Relaxed crystal structures

Cs2TeO3 (P-3), relaxed in r2SCAN:
{"group": "P-3", "cell": {"a": 6.807, "c": 7.967}, "sites": [["Cs", "1a", 0, 0, 0], ["Cs", "1b", 0, 0, 0.5], ["Cs", "2d", "1/3", "2/3", 0.6362], ["Te", "2d", "1/3", "2/3", 0.1622], ["O", "6g", 0.1416, 0.3922, 0.2676]]}

Cs2SeO3 (P-3m1), relaxed in r2SCAN:
{"group": "P-3m1", "cell": {"a": 6.631, "c": 7.916}, "sites": [["Cs", "1a", 0, 0, 0], ["Cs", "1b", 0, 0, 0.5], ["Cs", "2d", "1/3", "2/3", 0.1534], ["Se", "2d", "1/3", "2/3", 0.6804], ["O", "6i", 0.1996, 0.8004, 0.7715]]}

Rb2TeO3 (P-3), relaxed in r2SCAN:
{"group": "P-3", "cell": {"a": 6.53, "c": 7.448}, "sites": [["Rb", "1a", 0, 0, 0], ["Rb", "1b", 0, 0, 0.5], ["Rb", "2d", "1/3", "2/3", 0.6282], ["Te", "2d", "1/3", "2/3", 0.151], ["O", "6g", 0.1213, 0.3857, 0.2648]]}

Cs2HfO3 (Cmce), relaxed in r2SCAN:
{"group": "Cmce", "cell": {"a": 6.445, "b": 12.846, "c": 14.284}, "sites": [["Cs", "8f", 0, 0.0577, 0.1312], ["Cs", "8f", 0, 0.127, 0.573], ["Hf", "8f", 0, 0.2453, 0.3288], ["O", "8e", 0.25, 0.2739, 0.25], ["O", "8f", 0, 0.1025, 0.3652], ["O", "8f", 0, 0.1664, 0.9363]]}

Cs2SnO3 (C2/m), relaxed in r2SCAN:
{"group": "C2/m", "cell": {"a": 12.772, "b": 6.573, "c": 8.775, "beta": 127.1}, "sites": [["Cs", "4i", 0.3214, 0.5, 0.2136], ["Cs", "4i", 0.0518, 0.5, 0.3245], ["Sn", "4i", 0.1285, 0, 0.1961], ["O", "4i", 0.2908, 0, 0.2273], ["O", "4i", 0.1248, 0, 0.4117], ["O", "4g", 0, 0.2114, 0]]}

Cs2GeO3 (P63), relaxed in PBEsol:
{"group": "P6_3", "cell": {"a": 12.561, "c": 6.602}, "sites": [["Cs", "6c", 0.1216, 0.6219, 0.7519], ["Cs", "6c", 0.259, 0.265, 0.2638], ["Ge", "6c", 0.2021, 0.5027, 0.2503], ["O", "6c", 0.1856, 0.6365, 0.2904], ["O", "6c", 0.1607, 0.4475, 0.0056], ["O", "6c", 0.1227, 0.3983, 0.4418]]}

Cs2GeO3 (P63), relaxed in r2SCAN:
{"group": "P6_3", "cell": {"a": 12.598, "c": 6.638}, "sites": [["Cs", "6c", 0.1211, 0.6194, 0.7519], ["Cs", "6c", 0.2533, 0.2599, 0.2617], ["Ge", "6c", 0.2032, 0.5024, 0.2528], ["O", "6c", 0.1866, 0.6356, 0.2791], ["O", "6c", 0.1554, 0.4381, 0.0176], ["O", "6c", 0.1305, 0.4061, 0.4535]]}

Cs2GeO3 (C2/m), relaxed in r2SCAN:
{"group": "C2/m", "cell": {"a": 12.213, "b": 6.404, "c": 8.572, "beta": 127.07}, "sites": [["Cs", "4i", 0.3134, 0.5, 0.2076], ["Cs", "4i", 0.0595, 0.5, 0.3349], ["Ge", "4i", 0.1183, 0, 0.181], ["O", "4i", 0.2734, 0, 0.2187], ["O", "4i", 0.118, 0, 0.3813], ["O", "4g", 0, 0.1998, 0]]}

Fr2GeO3 (C2/m), relaxed in r2SCAN:
{"group": "C2/m", "cell": {"a": 12.481, "b": 6.531, "c": 8.766, "beta": 127.32}, "sites": [["Fr", "4i", 0.3148, 0.5, 0.2071], ["Fr", "4i", 0.0611, 0.5, 0.3365], ["Ge", "4i", 0.1166, 0, 0.1777], ["O", "4i", 0.269, 0, 0.2155], ["O", "4i", 0.1176, 0, 0.3748], ["O", "4g", 0, 0.1958, 0]]}

Fr2GeO3 (Cmce), relaxed in PBEsol:
{"group": "Cmce", "cell": {"a": 5.793, "b": 13.197, "c": 14.312}, "sites": [["Fr", "8f", 0, 0.0441, 0.1417], ["Fr", "8f", 0, 0.1395, 0.5583], ["Ge", "8f", 0, 0.2433, 0.3185], ["O", "8e", 0.25, 0.2853, 0.25], ["O", "8f", 0, 0.1131, 0.3364], ["O", "8f", 0, 0.1824, 0.9185]]}

Fr2SiO3 (C2/m), relaxed in PBEsol:
{"group": "C2/m", "cell": {"a": 12.136, "b": 6.342, "c": 8.641, "beta": 127.77}, "sites": [["Fr", "4i", 0.3126, 0.5, 0.2022], ["Fr", "4i", 0.0667, 0.5, 0.3445], ["Si", "4i", 0.1114, 0, 0.1682], ["O", "4i", 0.2596, 0, 0.2089], ["O", "4i", 0.1143, 0, 0.3566], ["O", "4g", 0, 0.1897, 0]]}

Fr2ZrO3 (Cmce), relaxed in PBEsol:
{"group": "Cmce", "cell": {"a": 6.509, "b": 12.941, "c": 14.401}, "sites": [["Fr", "8f", 0, 0.059, 0.1316], ["Fr", "8f", 0, 0.1268, 0.5744], ["Zr", "8f", 0, 0.2454, 0.3291], ["O", "8e", 0.25, 0.2736, 0.25], ["O", "8f", 0, 0.1033, 0.3664], ["O", "8f", 0, 0.1658, 0.9357]]}

Tl2SiO3 (Cmc21), relaxed in r2SCAN:
{"group": "Cmc2_1", "cell": {"a": 15.983, "b": 5.512, "c": 4.906}, "sites": [["Tl", "8b", 0.1542, 0.2776, 0.97], ["Si", "4a", 0, 0.176, 0.4888], ["O", "8b", 0.0869, 0.3112, 0.4309], ["O", "4a", 0, 0.0869, 0.816]]}
